Relaxed surfaces of BaSn7Ti8O24 (R3)

Miller indices refer to the conventional cell with roughly a = 10.2 Å, c = 21.2 Å. A slab's termination, or an adsorbate's site, needn't be the most stable one. Unless it was free, the lattice is the bulk crystal's, which may come from another functional.

A (0001) slab (2 Ba, 48 O, 14 Sn and 16 Ti atoms), relaxed in r2SCAN with the first 32 atoms held:
80
Lattice="10.2028 0 0 -5.1014 8.8359 0 0 0 27.7045" pbc="T T F"
O -0.888 1.54 11.591
O 4.194 1.58 11.643
O 6.737 2.842 11.643
O 4.373 4.414 11.643
O 4.212 7.297 11.591
O -3.324 8.835 11.591
O 6.924 0.019 11.681
O 1.656 2.83 11.681
O -0.721 4.409 11.743
O 1.644 6.007 11.743
O 6.724 5.987 11.681
O -0.923 7.256 11.743
Sn 0 0 12.745
Sn 5.102 0.077 12.74
Sn 2.617 4.379 12.74
Sn 7.585 4.38 12.74
Ba 0 5.891 14.96
Sn 2.567 1.502 15.482
Sn 7.618 1.472 15.482
Sn 5.118 5.861 15.482
O 0.997 4.167 16.539
O -1.991 5.889 16.539
O 0.994 7.616 16.539
O 0.745 1.456 16.579
O -1.661 3.045 16.581
O 3.294 5.875 16.581
O -4.213 7.463 16.579
O -1.634 8.751 16.581
O 3.468 8.753 16.579
O 5.849 1.514 16.651
O 3.488 3.014 16.651
O 5.967 4.308 16.651
Ba 0 0 8.098
Sn -2.531 4.445 8.446
Sn 2.517 4.421 8.446
Sn 0.014 8.805 8.446
O 5.983 1.57 9.519
O 1.003 1.745 9.475
O -1.625 2.852 9.507
O 3.47 2.869 9.519
O 5.851 4.397 9.519
O 3.444 6.002 9.507
O -4.091 7.095 9.475
O -1.819 8.817 9.507
O 3.088 8.831 9.475
O 0.751 4.461 9.591
O -1.614 5.955 9.591
O 0.862 7.256 9.591
Ti 5.101 2.945 10.539
Ti 2.534 1.479 10.602
Ti 7.655 1.455 10.602
Ti 0.028 2.952 10.576
Ti 5.115 5.902 10.602
Ti -2.559 7.336 10.576
Ti 2.531 7.384 10.576
Ti 0 5.891 10.726
Ti 0 0 17.649
Ti -2.562 4.445 17.612
Ti 2.532 4.395 17.612
Ti 0.029 8.832 17.612
Ti 0.021 2.955 17.659
Ti -2.553 7.34 17.659
Ti 2.532 7.377 17.659
Ti 5.101 2.945 17.816
O -0.885 4.352 18.649
O 1.775 5.893 18.649
O -0.89 7.427 18.649
O -0.734 1.472 18.704
O 1.629 3.046 18.748
O -3.277 5.902 18.748
O 4.194 7.464 18.704
O -3.46 8.736 18.704
O 1.649 8.723 18.748
O 4.362 1.457 18.768
O 6.76 3.048 18.768
O 4.183 4.33 18.768
Sn 0 5.891 19.808
Sn 2.527 1.456 19.855
Sn 7.678 1.46 19.855
Sn 5.099 5.919 19.855

A (11-20) slab (2 Ba, 48 O, 14 Sn and 16 Ti atoms), relaxed in r2SCAN with the first 32 atoms held:
80
Lattice="9.1944 0 0 -2.1273 13.5687 0 0 0 25.3123" pbc="T T F"
O 5.363 0.64 10.6
O -0.216 7.467 10.645
Sn 3.391 4.797 11.306
Sn 3.634 8.786 11.34
Ti 3.406 12.431 11.348
Ti 3.596 1.113 11.354
Sn 0.119 1.979 11.39
Ti -0.142 5.664 11.385
Ti 7.163 7.858 11.363
Sn 6.924 11.582 11.44
O 7.274 6.072 11.933
O 1.637 12.894 12.117
O 1.985 1.567 12.311
O -0.054 3.901 12.291
O 5.485 8.282 12.263
O 3.479 10.683 12.291
O 4.468 1.95 13.001
O 0.689 6.242 13.036
O -1.283 8.605 13.035
O 4.289 13.028 13.017
O 2.644 4.136 13.203
O 6.104 10.853 13.196
Sn 6.295 1.316 13.925
Ti 2.814 2.348 13.924
Ba 6.063 5.059 13.924
Sn 0.588 8.163 13.924
Ti 6.25 9.023 13.937
Ti 4.305 11.264 13.924
Sn 0.785 12.2 13.941
Ti 0.778 4.491 13.954
O 1.024 2.719 14.671
O 4.465 9.501 14.669
O 3.949 1.392 7.869
O 0.294 6.143 7.95
O 7.748 8.308 7.936
O 3.753 12.7 7.863
O 2.378 3.95 7.984
O 6.088 10.821 8.083
Sn 7.182 5.998 8.335
Ba 1.128 12.425 8.319
Sn 5.955 1.156 8.511
Sn 0.498 8.083 8.69
Ti 2.735 2.361 8.888
Ti 0.907 4.604 8.877
Ti 6.4 9.195 8.901
Ti 4.49 11.357 8.907
O 0.879 2.729 9.527
O 4.522 9.456 9.475
O 8.338 4.817 9.772
O 6.257 7.371 9.755
O 2.529 0.661 9.902
O 2.77 11.435 9.897
O 3.663 2.927 10.376
O 1.626 5.343 10.401
O 7.223 9.715 10.449
O 5.167 12.164 10.424
O 2.802 0.536 14.88
O 2.582 11.637 14.894
O 8.308 4.66 14.968
O 6.071 7.331 14.964
O 3.799 2.921 15.461
O 1.548 5.387 15.471
O 7.218 9.606 15.464
O 5.067 12.135 15.485
O -0.291 7.435 15.726
O 5.492 0.706 15.776
Ti 3.655 1.082 16.402
Ti -0.253 5.56 16.398
Ti 7.057 7.792 16.395
Ti 3.318 12.361 16.421
Sn 0.298 2.147 16.673
Sn 3.79 8.888 16.687
Sn 6.306 10.985 16.913
Sn 2.735 4.268 16.964
O 7.401 6.175 17.236
O 2.309 2.049 17.322
O 1.832 13.076 17.292
O 0.5 4.128 17.401
O 5.782 8.802 17.383
O 3.93 10.884 17.369

A (10-11) slab (2 Ba, 48 O, 14 Sn and 16 Ti atoms), relaxed in r2SCAN with the first 36 atoms held:
80
Lattice="9.1944 0 0 -3.5336 8.4883 0 0 0 31.3614" pbc="T T F"
Sn -0.588 6.524 12.405
Sn 5.804 2.261 12.475
O 4.73 8.042 12.614
O 1.92 3.657 12.74
Ti 0.142 3.001 12.933
Ti 2.945 7.22 12.912
O 7.631 2.133 13.44
O 1.283 6.343 13.382
O 0.881 1.376 13.805
O 3.709 5.621 13.805
Ti 8.423 0.514 14.269
Ti 2.031 4.741 14.269
O 0.216 3.997 14.608
O 3.091 8.236 14.604
Sn 2.749 1.273 14.818
Sn 5.561 5.469 14.846
O 5.715 7.556 15.225
O 2.847 3.335 15.307
O 8.439 1.379 16.055
O 1.993 5.669 16.089
Sn -0.634 3.409 16.445
Sn 2.271 7.764 16.446
O 1.897 0.731 16.693
O 4.637 4.979 16.691
Ti -3.406 8.387 17.029
Ti 2.847 4.233 17.065
O 4.076 7.594 17.521
O 1.193 3.36 17.564
O -2.72 6.747 17.712
O 3.676 2.639 17.886
Ti 4.883 5.964 18.33
Ti 2.065 1.702 18.377
O 0.298 0.87 18.696
O 3.017 5.229 18.716
Ba -0.402 6.4 18.695
Sn 5.542 2.415 18.869
Sn 6.725 4.525 7.535
O -0.444 7.181 7.679
Sn 2.955 0.616 8.133
O 7.744 2.734 8.321
O 5.146 3.403 8.378
O 2.059 6.471 8.776
Ti 0.24 6.064 8.973
O 4.75 0.752 9.11
Ti 6.203 2.038 9.07
O 0.77 4.213 9.303
O -1.556 5.211 9.309
O 7.231 0.334 9.656
Ti -0.749 3.594 10.109
Ti 2.252 7.724 10.129
Ba 3.148 4.17 10.255
O 0.305 7.018 10.532
O 6.553 2.86 10.643
Sn 9.058 0.044 10.719
O 0.033 2.114 11.078
O 3.181 6.491 11.165
O -0.63 4.457 11.843
O 5.623 0.192 11.935
O 2.985 0.401 19.309
O 5.677 4.496 19.344
O 2.006 2.626 20.136
O 4.952 6.832 20.077
Sn 8.572 0.387 20.56
Sn 2.225 4.633 20.613
O 4.777 1.859 20.744
O -1.478 5.733 21.003
Ti 2.81 1.175 21.156
Ti 5.576 5.379 21.231
O 1.234 0.245 21.528
O 3.996 4.505 21.622
O 0.106 8.03 21.989
O 6.359 3.846 22.266
Ti -1.56 6.995 22.346
Ti 4.875 2.635 22.383
O 3.092 2.22 22.637
Sn -0.793 4.152 22.556
O 5.83 6.58 22.565
Sn 1.743 7.833 23.209
O 5.59 1.314 23.401
O -0.82 5.951 23.611

A (10-14) slab (3 Ba, 72 O, 21 Sn and 24 Ti atoms), relaxed in r2SCAN with the first 48 atoms held:
120
Lattice="10.2028 0 0 0 13.7344 0 0 0 29.6529" pbc="T T F"
Sn 5.101 12.704 12.127
Sn 0 12.635 12.163
O 1.661 5.909 12.442
Ba 0 2.635 12.513
O 6.715 5.972 12.486
O 8.567 9.7 12.643
O 3.445 9.73 12.669
Sn 5.084 2.928 12.947
O 9.206 4.924 12.982
O 4.235 4.861 13.151
Ti 10.189 6.522 13.312
Ti 5.101 6.615 13.425
O 0.728 8.352 13.451
O 5.823 8.408 13.534
O 1.991 3.448 13.867
O 6.908 3.482 13.896
Ti 2.561 5.23 14.034
Ti 7.671 5.274 14.007
O 8.58 7.022 14.292
O 3.457 7.037 14.356
Sn 2.484 8.946 14.374
Sn 7.719 8.945 14.374
O 4.213 2.118 14.71
O 9.209 1.966 14.755
O 0.889 5.852 14.889
O 6.024 5.965 14.998
Sn 2.534 12.823 15.248
Sn 7.686 12.848 15.232
O 1.634 1.014 15.375
O 6.735 1.011 15.374
Ti 7.677 2.75 15.572
Ti 2.539 2.77 15.56
O 8.426 4.533 15.679
O 3.279 4.562 15.766
O 4.356 13.426 16.164
Ti 5.101 1.458 16.28
Ti 10.173 1.468 16.288
O 9.456 13.413 16.256
O 0.888 3.211 16.471
O 6.009 3.203 16.537
Sn 0 5.125 16.669
Sn 5.101 5.056 16.705
O 1.613 12.127 17.027
O 6.762 12.064 16.983
Ba 5.101 8.79 17.055
O 3.466 2.121 17.185
O 8.547 2.15 17.211
Sn 10.186 9.084 17.488
O 6.496 13.061 7.889
O 1.463 0.315 8.027
Ba 5.089 10.509 8.057
O 3.905 12.686 8.153
Sn 10.166 10.513 8.399
O 5.758 2.008 8.539
Sn 2.375 2.26 8.531
O 9.386 12.501 8.536
Ti 5.158 0.304 8.824
Ti 0.023 0.58 9.168
O 1.819 11.105 9.241
O 7.181 10.898 9.267
Ti 7.671 12.697 9.255
Ti 2.544 12.876 9.376
O 8.362 0.903 9.538
O 0.565 2.288 9.604
O 3.469 0.887 9.704
Sn 7.159 2.545 9.855
O 4.128 9.543 10.187
O 9.357 9.709 10.177
O 6.012 13.477 10.341
O 0.917 13.474 10.504
Sn 2.583 6.679 10.706
Sn 7.643 6.664 10.725
O 1.659 8.602 10.811
O 6.754 8.58 10.855
Ti 2.614 10.313 11.044
O 3.393 12.124 10.96
Ti 7.695 10.391 11.062
O 8.388 12.155 11.141
O 9.472 7.281 11.599
O 4.353 7.265 11.692
Ti 0.025 9.027 11.742
Ti 5.118 9.019 11.733
O 5.993 10.811 11.871
O 0.944 10.8 11.951
O 4.1 11.055 17.482
O 9.331 10.994 17.657
Ti 5.066 12.689 17.907
O 0.737 0.819 18.024
O 5.83 0.769 17.968
Ti 10.193 12.77 18.019
O 7.074 9.579 18.41
O 1.798 9.573 18.452
Ti 2.551 11.34 18.509
Ti 7.643 11.315 18.532
O 3.466 13.157 18.825
O 8.55 13.181 18.847
Sn 2.574 1.337 18.97
Sn 7.615 1.324 18.975
O 3.965 7.809 19.213
O 9.301 8.224 19.185
O 5.973 12 19.424
O 0.913 12.063 19.506
Sn 3.023 5.765 19.628
O 6.743 7.205 20.013
Sn 7.476 5.318 20.243
O 3.335 10.693 20.173
O 1.626 7.143 20.287
Ti 7.638 9.004 20.286
O 8.378 10.774 20.289
Ti 2.45 8.98 20.376
Ti 10.007 7.562 20.721
O 9.319 5.872 20.777
Ti 4.952 7.66 20.763
O 5.976 9.412 21.029
O 4.499 5.936 21.079
O 0.851 9.428 21.131
Sn 5.059 11.303 21.233
Sn 10.16 11.341 21.294
O 8.657 8.394 21.669
O 3.599 8.529 21.697

A (11-20) slab (2 Ba, 48 O, 14 Sn and 16 Ti atoms), relaxed in r2SCAN with the first 32 atoms held:
80
Lattice="9.1944 0 0 -2.1273 13.5687 0 0 0 25.3771" pbc="T T F"
O 2.644 4.136 10.657
O 6.104 10.853 10.65
Sn 6.295 1.316 11.379
Ti 2.814 2.348 11.378
Ti 0.778 4.491 11.408
Ba 6.063 5.059 11.378
Sn 0.588 8.163 11.378
Ti 6.25 9.023 11.392
Ti 4.305 11.264 11.378
Sn 0.785 12.2 11.396
O 1.024 2.719 12.126
O 4.465 9.501 12.124
O 2.814 0.573 12.244
O 2.652 11.674 12.267
O 8.381 4.746 12.372
O 6.171 7.394 12.376
O 3.668 2.909 13.022
O 1.585 5.308 13.034
O 7.141 9.669 13.001
O 5.097 12.059 13.014
O 5.444 0.682 13.201
O -0.298 7.424 13.156
Ti 3.629 1.074 13.919
Sn 0.1 2.002 13.895
Ti -0.127 5.646 13.904
Ti 7.13 7.898 13.91
Sn 3.653 8.763 13.946
Sn 6.924 11.581 13.862
Ti 3.391 12.448 13.941
Sn 3.39 4.798 13.996
O 1.613 12.856 14.489
O 7.298 6.11 14.673
O 3.113 2.68 7.91
O 1.246 4.787 7.921
O 6.61 9.418 7.94
O 5.26 0.539 7.999
O 4.831 11.589 7.96
O -0.211 7.486 8.198
Sn 0.74 2.543 8.42
Sn 4.322 9.309 8.39
Sn 3.224 4.669 8.552
Sn 6.82 11.413 8.654
Ti 3.78 1.221 8.885
Ti -0.081 5.775 8.872
Ti 7.305 7.93 8.866
Ti 3.488 12.524 8.88
O 7.236 6.014 9.145
O 1.643 12.908 9.562
O 2.033 1.477 9.833
O -0.148 3.921 9.848
O 5.502 8.153 9.841
O 3.369 10.732 9.815
O 4.542 2.025 10.381
O 4.362 13.078 10.404
O 0.708 6.272 10.472
O -1.243 8.62 10.467
O 1.865 1.384 14.863
O -0.134 3.853 14.906
O 5.454 8.28 14.926
O 3.361 10.629 14.913
O 4.312 1.881 15.521
O 0.843 6.218 15.482
O -1.22 8.831 15.486
O 4.285 12.974 15.519
O 2.577 4.068 15.761
O 6.202 10.932 15.802
Ti 2.561 2.105 16.425
Ti 0.737 4.406 16.412
Ti 6.196 9.031 16.421
Ti 4.242 11.206 16.444
Ba 0.52 11.823 16.522
Sn 6.606 5.526 16.695
Sn -0.069 7.573 16.908
Sn 5.331 0.636 17.111
O 1.072 2.828 17.289
O 6.861 7.517 17.348
O 4.716 9.635 17.327
O 3.101 0.658 17.399
O -0.596 5.375 17.363
O 2.929 11.986 17.433

A (10-11) slab (2 Ba, 48 O, 14 Sn and 16 Ti atoms), relaxed in r2SCAN with the first 36 atoms held:
80
Lattice="9.1944 0 0 -3.5336 8.4883 0 0 0 31.2987" pbc="T T F"
Sn -0.634 3.409 12.384
Sn 2.271 7.764 12.385
O 1.897 0.731 12.633
O 4.637 4.979 12.631
Ti 2.847 4.233 13.005
Ti -3.406 8.387 12.969
O 1.193 3.36 13.503
O 4.076 7.594 13.461
O -2.72 6.747 13.652
O 3.676 2.639 13.825
Ti 2.065 1.702 14.317
Ti 4.883 5.964 14.269
O 0.298 0.87 14.636
Ba -0.402 6.4 14.634
O 3.017 5.229 14.656
Sn 5.542 2.415 14.808
O 3.023 0.377 15.24
O 5.715 4.493 15.244
O 2.054 2.571 16.108
O 4.972 6.812 16.055
Sn 8.606 0.392 16.5
Sn 2.27 4.617 16.569
O 4.73 1.91 16.708
O -1.613 6.013 16.834
Ti 2.945 1.088 17.006
Ti 5.803 5.358 17.027
O 1.283 0.211 17.476
O 4.098 4.49 17.534
O 6.542 3.732 17.9
O 0.176 7.978 17.899
Ti 4.889 2.871 18.363
Ti -1.502 7.098 18.364
O 3.091 2.104 18.698
O 5.877 6.354 18.702
Sn -0.785 3.63 18.913
Sn 2.027 7.825 18.94
O -0.589 4.37 7.831
O 5.749 0.117 7.852
Sn 5.973 2.093 8.118
Sn -0.385 6.349 8.1
O 1.935 3.613 8.694
O 4.75 7.83 8.663
Ti 0.164 3.147 8.97
Ti 2.994 7.391 8.986
O 7.747 2.018 9.135
O 1.357 6.281 9.168
O 0.977 1.364 9.683
O 3.766 5.621 9.748
Ti 8.61 0.452 10.092
Ti 2.191 4.71 10.127
O 0.209 4.042 10.543
O 3.078 8.314 10.548
Sn 2.793 1.262 10.781
Sn 5.593 5.455 10.802
O 2.878 3.308 11.238
O 5.775 7.525 11.168
O 8.49 1.381 11.916
O 2.029 5.669 11.978
O 5.654 1.403 19.33
O -0.885 5.675 19.542
O 4.947 3.762 20.141
O -1.498 8.103 20.091
Sn 4.752 5.808 20.356
Sn 2.194 1.665 20.553
O 7.668 2.861 20.699
O 1.151 7.048 20.84
Ti 5.703 2.299 21.226
Ti -1.171 6.657 21.326
O 4.02 1.512 21.623
O 6.288 6.282 21.708
O 6.36 0.62 21.862
Sn 1.828 5.321 22.22
O -0.273 5.072 22.265
Ti 1.187 8.213 22.277
Ti -1.206 3.425 22.44
O -0.645 7.803 22.641
O 6.18 3.265 22.727
Ba 4.828 8.245 23.086
O -0.356 2.188 23.287
O 2.069 7.037 23.396
